Relaxed structures: Fm-3m TiN(100) on P4/nbm BaAl2Te4(100)

13 cells of TiN(100) on 2 of BaAl2Te4(100), with [01-3] along [001]; the film is strained by +3.4% and −4.7% in the plane and +0.5% along its normal. The learned potential PET-MAD placed the film on the substrate, for up to three pairs of terminations. DFT then relaxed up to 6 Å on each side of the interface, with the rest of the substrate held and the rest of the film rigid, and the same atoms of each slab alone.

The interface (20 Al, 10 Ba, 78 N, 40 Te and 78 Ti atoms), relaxed in r2SCAN+rVV10:
226
Lattice="6.7176 0 0 0 17.0857 0 0 0 48" pbc="T T F"
Te 1.679 2.79 7.148
Te 5.042 5.761 7.147
Te 1.679 11.333 7.148
Te 5.042 14.304 7.147
Al 3.36 4.275 8.535
Al 6.717 4.273 8.508
Al 3.36 12.818 8.535
Al 6.717 12.816 8.508
Ba 6.716 0 8.757
Ba 6.716 8.543 8.757
Te 5.037 2.844 9.992
Te 1.68 5.702 9.992
Te 5.037 11.387 9.992
Te 1.68 14.245 9.992
Te 1.693 1.444 11.46
Te 5.026 7.101 11.457
Te 1.693 9.986 11.46
Te 5.026 15.644 11.457
Al 0 0 12.882
Al 3.359 0 12.882
Ba 0 4.271 12.882
Al 0 8.543 12.882
Al 3.359 8.543 12.882
Ba 0 12.814 12.882
Te 5.028 1.436 14.318
Te 1.69 7.107 14.318
Te 5.028 9.979 14.318
Te 1.69 15.65 14.318
Te 1.69 2.836 15.718
Te 5.028 5.707 15.718
Te 1.69 11.378 15.718
Te 5.028 14.25 15.718
Ba 0 0 17.154
Al 0 4.271 17.154
Al 3.359 4.271 17.154
Ba 0 8.543 17.154
Al 0 12.814 17.154
Al 3.359 12.814 17.154
Te 5.028 2.836 18.589
Te 1.69 5.707 18.589
Te 5.028 11.378 18.589
Te 1.69 14.25 18.589
Te 1.69 1.436 19.989
Te 5.028 7.107 19.989
Te 1.69 9.979 19.989
Te 5.028 15.65 19.989
Al 0 0 21.425
Al 3.359 0 21.425
Ba 0 4.271 21.425
Al 0 8.543 21.425
Al 3.359 8.543 21.425
Ba 0 12.814 21.425
Te 5.034 1.43 22.877
Te 1.691 7.1 22.856
Te 5.025 9.985 22.856
Te 1.687 15.653 22.875
Te 1.713 2.86 24.324
Te 5.071 5.763 24.27
Te 1.641 11.317 24.263
Te 5.023 14.225 24.323
Ba 6.716 8.543 25.617
Ba 0.007 17.081 25.639
Al 0.048 4.346 25.735
Al 3.403 4.329 25.716
Al 3.322 12.749 25.693
Al 6.676 12.735 25.746
Te 5.096 2.876 27.114
Te 1.741 5.857 27.115
Te 4.966 11.228 27.116
Te 1.65 14.189 27.12
N 3.253 0.026 30.141
N 0.663 1.337 30.13
N 3.78 6.598 30.144
N 1.187 7.919 30.13
N 5.325 9.218 30.137
N 2.732 10.541 30.139
N 5.844 15.799 30.128
N 4.792 2.639 30.246
N 2.224 3.95 30.169
N 6.345 5.275 30.159
N 0.167 11.864 30.165
N 4.286 13.186 30.166
N 1.711 14.499 30.248
Ti 5.317 0.681 30.332
Ti 2.732 1.992 30.332
Ti 0.146 3.306 30.314
Ti 4.292 4.616 30.311
Ti 1.701 5.926 30.252
Ti 5.836 7.248 30.314
Ti 3.256 8.569 30.303
Ti 0.676 9.89 30.312
Ti 4.813 11.211 30.252
Ti 2.219 12.524 30.304
Ti 6.357 13.831 30.32
Ti 3.776 15.146 30.33
Ti 1.189 16.456 30.334
N 5.322 0.681 32.309
Ti 0.669 1.345 32.347
N 2.733 1.999 32.308
N 0.151 3.31 32.302
Ti 2.216 3.977 32.334
N 4.29 4.628 32.3
Ti 6.37 5.284 32.333
N 1.705 5.94 32.285
Ti 3.759 6.591 32.326
N 5.835 7.255 32.288
Ti 1.191 7.903 32.323
N 3.256 8.569 32.283
Ti 5.32 9.235 32.323
N 0.676 9.882 32.288
Ti 2.751 10.548 32.324
N 4.806 11.198 32.286
Ti 0.143 11.854 32.334
N 2.22 12.51 32.298
Ti 4.29 13.159 32.333
N 6.357 13.827 32.304
N 3.776 15.138 32.308
Ti 5.838 15.794 32.348
N 1.186 16.456 32.309
Ti 3.253 0.025 32.354
Ti 4.796 2.654 32.355
Ti 1.714 14.482 32.355
Ti 5.321 0.683 34.404
Ti 2.737 1.996 34.403
Ti 0.156 3.316 34.397
Ti 4.286 4.628 34.398
Ti 1.705 5.941 34.389
Ti 5.844 7.255 34.392
N 1.19 7.913 34.449
Ti 3.255 8.568 34.386
N 5.321 9.224 34.45
Ti 0.667 9.883 34.392
Ti 4.807 11.196 34.39
Ti 2.225 12.509 34.398
Ti 6.353 13.82 34.398
Ti 3.774 15.141 34.402
Ti 1.189 16.454 34.405
N 3.255 0.026 34.464
N 0.67 1.341 34.459
N 4.805 2.656 34.469
N 2.222 3.97 34.457
N 6.354 5.285 34.456
N 3.773 6.599 34.451
N 2.739 10.539 34.451
N 0.157 11.852 34.456
N 4.288 13.167 34.457
N 1.705 14.481 34.469
N 5.84 15.796 34.459
N 5.324 0.682 36.535
N 2.74 1.997 36.535
N 0.157 3.311 36.535
N 4.29 4.625 36.535
N 1.707 5.939 36.535
N 5.841 7.254 36.535
N 3.257 8.568 36.535
N 0.673 9.882 36.535
N 4.807 11.197 36.535
N 2.224 12.511 36.535
N 6.357 13.825 36.535
N 3.774 15.139 36.535
N 1.19 16.454 36.535
Ti 3.254 0.026 36.564
Ti 0.671 1.34 36.564
Ti 4.805 2.655 36.564
Ti 2.221 3.969 36.564
Ti 6.355 5.283 36.564
Ti 3.771 6.598 36.564
Ti 1.188 7.912 36.564
Ti 5.321 9.226 36.564
Ti 2.738 10.54 36.564
Ti 0.154 11.855 36.564
Ti 4.288 13.169 36.564
Ti 1.704 14.483 36.564
Ti 5.838 15.797 36.564
Ti 5.324 0.682 38.65
Ti 2.74 1.997 38.65
Ti 0.157 3.311 38.65
Ti 4.29 4.625 38.65
Ti 1.707 5.94 38.65
Ti 5.841 7.254 38.65
Ti 3.257 8.568 38.65
Ti 0.673 9.883 38.65
Ti 4.807 11.197 38.65
Ti 2.224 12.511 38.65
Ti 6.357 13.825 38.65
Ti 3.774 15.14 38.65
Ti 1.19 16.454 38.65
N 3.258 0.025 38.671
N 0.675 1.339 38.671
N 4.809 2.653 38.671
N 2.225 3.968 38.671
N 6.359 5.282 38.671
N 3.775 6.596 38.671
N 1.191 7.911 38.671
N 5.325 9.225 38.671
N 2.742 10.539 38.671
N 0.158 11.853 38.671
N 4.292 13.168 38.671
N 1.708 14.482 38.671
N 5.842 15.796 38.671
Ti 3.258 0.025 40.658
Ti 0.674 1.34 40.658
Ti 4.808 2.654 40.658
Ti 2.224 3.968 40.658
Ti 6.358 5.282 40.658
Ti 3.775 6.597 40.658
Ti 1.191 7.911 40.658
Ti 5.325 9.225 40.658
Ti 2.741 10.54 40.658
Ti 0.157 11.854 40.658
Ti 4.291 13.168 40.658
Ti 1.708 14.482 40.658
Ti 5.841 15.797 40.658
N 5.326 0.684 40.85
N 2.743 1.999 40.85
N 0.159 3.313 40.85
N 4.293 4.627 40.85
N 1.709 5.941 40.85
N 5.843 7.256 40.85
N 3.259 8.57 40.85
N 0.676 9.884 40.85
N 4.81 11.199 40.85
N 2.226 12.513 40.85
N 6.36 13.827 40.85
N 3.776 15.142 40.85
N 1.192 16.456 40.85

The strained slab of Fm-3m TiN(100) alone (78 N and 78 Ti atoms), relaxed in r2SCAN+rVV10:
156
Lattice="6.7176 0 0 0 17.0857 0 0 0 24" pbc="T T F"
N 3.257 0.025 6.652
N 0.674 1.339 6.652
N 4.808 2.653 6.652
N 2.224 3.968 6.652
N 6.358 5.282 6.653
N 3.775 6.596 6.652
N 1.191 7.91 6.652
N 5.325 9.225 6.652
N 2.741 10.539 6.653
N 0.157 11.853 6.653
N 4.291 13.168 6.652
N 1.708 14.482 6.652
N 5.841 15.796 6.653
Ti 5.325 0.682 6.835
Ti 2.741 1.996 6.835
Ti 0.157 3.311 6.835
Ti 4.291 4.625 6.835
Ti 1.708 5.939 6.835
Ti 5.841 7.253 6.835
Ti 3.258 8.568 6.835
Ti 0.674 9.882 6.835
Ti 4.808 11.196 6.835
Ti 2.224 12.511 6.835
Ti 6.358 13.825 6.835
Ti 3.774 15.139 6.835
Ti 1.191 16.453 6.835
N 5.325 0.682 8.812
N 2.741 1.996 8.812
N 0.158 3.311 8.812
N 4.292 4.625 8.812
N 1.708 5.939 8.812
N 5.841 7.253 8.812
N 3.258 8.568 8.812
N 0.675 9.882 8.812
N 4.808 11.196 8.812
N 2.225 12.511 8.812
N 6.359 13.825 8.812
N 3.775 15.139 8.812
N 1.191 16.453 8.812
Ti 3.258 0.025 8.856
Ti 0.674 1.339 8.856
Ti 4.808 2.653 8.856
Ti 2.225 3.968 8.856
Ti 6.359 5.282 8.856
Ti 3.774 6.596 8.856
Ti 1.191 7.911 8.856
Ti 5.326 9.225 8.856
Ti 2.741 10.539 8.856
Ti 0.157 11.854 8.856
Ti 4.292 13.168 8.856
Ti 1.708 14.482 8.856
Ti 5.842 15.796 8.856
Ti 5.326 0.682 10.905
Ti 2.743 1.996 10.905
Ti 0.158 3.31 10.905
Ti 4.291 4.625 10.905
Ti 1.709 5.939 10.905
Ti 5.842 7.253 10.905
Ti 3.258 8.568 10.905
Ti 0.675 9.882 10.905
Ti 4.809 11.196 10.905
Ti 2.225 12.51 10.905
Ti 6.359 13.825 10.905
Ti 3.775 15.139 10.905
Ti 1.191 16.453 10.905
N 3.258 0.025 10.972
N 0.675 1.339 10.972
N 4.809 2.653 10.972
N 2.225 3.967 10.972
N 6.359 5.282 10.972
N 3.775 6.596 10.972
N 1.191 7.91 10.972
N 5.325 9.225 10.972
N 2.742 10.539 10.972
N 0.158 11.853 10.972
N 4.292 13.168 10.972
N 1.708 14.482 10.972
N 5.842 15.796 10.972
N 5.327 0.682 13.047
N 2.743 1.996 13.047
N 0.16 3.31 13.047
N 4.293 4.625 13.047
N 1.71 5.939 13.047
N 5.844 7.253 13.047
N 3.26 8.568 13.047
N 0.676 9.882 13.047
N 4.81 11.196 13.047
N 2.227 12.51 13.047
N 6.36 13.825 13.047
N 3.777 15.139 13.047
N 1.193 16.453 13.047
Ti 3.257 0.025 13.077
Ti 0.674 1.34 13.077
Ti 4.808 2.654 13.077
Ti 2.224 3.968 13.077
Ti 6.358 5.283 13.077
Ti 3.774 6.597 13.077
Ti 1.19 7.911 13.077
Ti 5.324 9.225 13.077
Ti 2.741 10.54 13.077
Ti 0.157 11.854 13.077
Ti 4.291 13.168 13.077
Ti 1.707 14.483 13.077
Ti 5.841 15.797 13.077
N 3.261 0.024 15.184
Ti 5.327 0.682 15.163
N 0.677 1.338 15.184
Ti 2.743 1.996 15.163
N 4.811 2.653 15.184
Ti 0.159 3.311 15.163
N 2.228 3.967 15.184
Ti 4.293 4.625 15.163
N 6.362 5.281 15.184
Ti 1.71 5.939 15.163
N 3.778 6.596 15.184
Ti 5.843 7.253 15.163
N 1.194 7.91 15.184
Ti 3.26 8.568 15.163
N 5.328 9.224 15.184
Ti 0.676 9.882 15.163
N 2.744 10.539 15.184
Ti 4.81 11.196 15.163
N 0.161 11.853 15.184
Ti 2.226 12.51 15.163
N 4.295 13.167 15.184
Ti 6.36 13.825 15.163
N 1.711 14.481 15.184
Ti 3.777 15.139 15.163
N 5.845 15.796 15.184
Ti 1.193 16.453 15.163
Ti 3.261 0.025 17.171
Ti 0.677 1.339 17.171
Ti 4.811 2.653 17.171
Ti 2.227 3.968 17.171
Ti 6.361 5.282 17.171
Ti 3.777 6.596 17.171
Ti 1.194 7.91 17.171
Ti 5.328 9.225 17.171
Ti 2.744 10.539 17.171
Ti 0.16 11.853 17.171
Ti 4.294 13.168 17.171
Ti 1.71 14.482 17.171
Ti 5.844 15.796 17.171
N 5.329 0.684 17.362
N 2.745 1.998 17.362
N 0.162 3.312 17.362
N 4.296 4.627 17.362
N 1.712 5.941 17.362
N 5.846 7.255 17.362
N 3.262 8.569 17.362
N 0.679 9.884 17.362
N 4.812 11.198 17.362
N 2.229 12.512 17.362
N 6.363 13.827 17.362
N 3.779 15.141 17.362
N 1.195 16.455 17.362
